Relaxed structures: R-3m RbTmS2(0001) on P-3m1 La2O3(0001)

2 cells of RbTmS2(0001) on 2 of La2O3(0001), with [11-20] along [11-20]; the film is strained by −1.5% and −1.5% in the plane and +0.8% along its normal. The learned potential PET-MAD placed the film on the substrate, for up to three pairs of terminations. DFT then relaxed up to 6 Å on each side of the interface, with the rest of the substrate held and the rest of the film rigid, and the same atoms of each slab alone.

The interface (12 La, 18 O, 6 Rb, 12 S and 6 Tm atoms), relaxed in r2SCAN+rVV10:
54
Lattice="3.9241 0 0 0 6.7967 0 0 0 56" pbc="T T F"
O 3.923 2.262 7.11
O 1.961 5.66 7.11
La 1.959 1.127 7.738
La 3.921 4.525 7.738
O 0.003 0.007 9.273
O 1.965 3.405 9.273
La 3.921 2.263 10.767
La 1.959 5.662 10.767
O 1.964 1.134 11.44
O 0.002 4.532 11.44
O 0 2.266 13.206
O 1.962 5.664 13.206
La 1.962 1.133 13.864
La 0 4.531 13.864
O 0 0 15.355
O 1.962 3.398 15.355
La 0 2.266 16.845
La 1.962 5.664 16.845
O 1.962 1.133 17.504
O 0 4.531 17.504
O 0 2.279 19.266
O 1.962 5.653 19.323
La 1.962 1.154 19.96
La 0 4.513 19.953
O 0.001 0.072 21.444
O 1.961 3.341 21.443
La 1.962 5.679 22.879
La 0.002 2.27 23.027
O 0 4.574 23.483
O 1.963 1.098 23.632
Rb 3.923 6.667 26.343
S 1.96 1.018 28.384
S 3.922 4.397 28.375
Tm 3.922 2.162 29.851
Tm 1.96 5.521 29.86
S 1.96 3.268 31.336
S 3.922 6.679 31.327
Rb 1.96 1.011 33.693
Rb 3.922 4.409 33.693
S 3.921 2.145 36.047
S 1.959 5.543 36.047
Tm 1.96 3.276 37.528
Tm 3.922 6.674 37.528
S 1.959 1.01 39.008
S 3.921 4.409 39.008
Rb 3.922 2.144 41.36
Rb 1.96 5.542 41.36
S 1.957 3.286 43.693
S 3.92 6.665 43.696
Tm 1.957 1.029 45.217
Tm 3.919 4.396 45.236
S 3.922 2.147 46.737
S 1.958 5.537 46.748
Rb 3.921 6.691 48.828

The strained slab of R-3m RbTmS2(0001) alone (6 Rb, 12 S and 6 Tm atoms), relaxed in r2SCAN+rVV10:
24
Lattice="3.9241 0 0 0 6.7967 0 0 0 35.84" pbc="T T F"
Rb 3.916 6.679 6.739
S 1.954 1.031 8.773
S 3.916 4.415 8.775
Tm 3.916 2.177 10.242
Tm 1.954 5.535 10.255
S 1.954 3.28 11.728
S 3.916 6.696 11.721
Rb 1.953 1.024 14.086
Rb 3.915 4.423 14.086
S 3.915 2.158 16.441
S 1.953 5.556 16.441
Tm 1.953 3.289 17.921
Tm 3.915 6.688 17.921
S 1.953 1.024 19.401
S 3.915 4.422 19.401
Rb 3.915 2.157 21.754
Rb 1.953 5.555 21.754
S 1.951 3.3 24.086
S 3.913 6.678 24.089
Tm 1.95 1.042 25.611
Tm 3.912 4.41 25.629
S 3.916 2.161 27.131
S 1.952 5.55 27.142
Rb 3.915 6.704 29.222
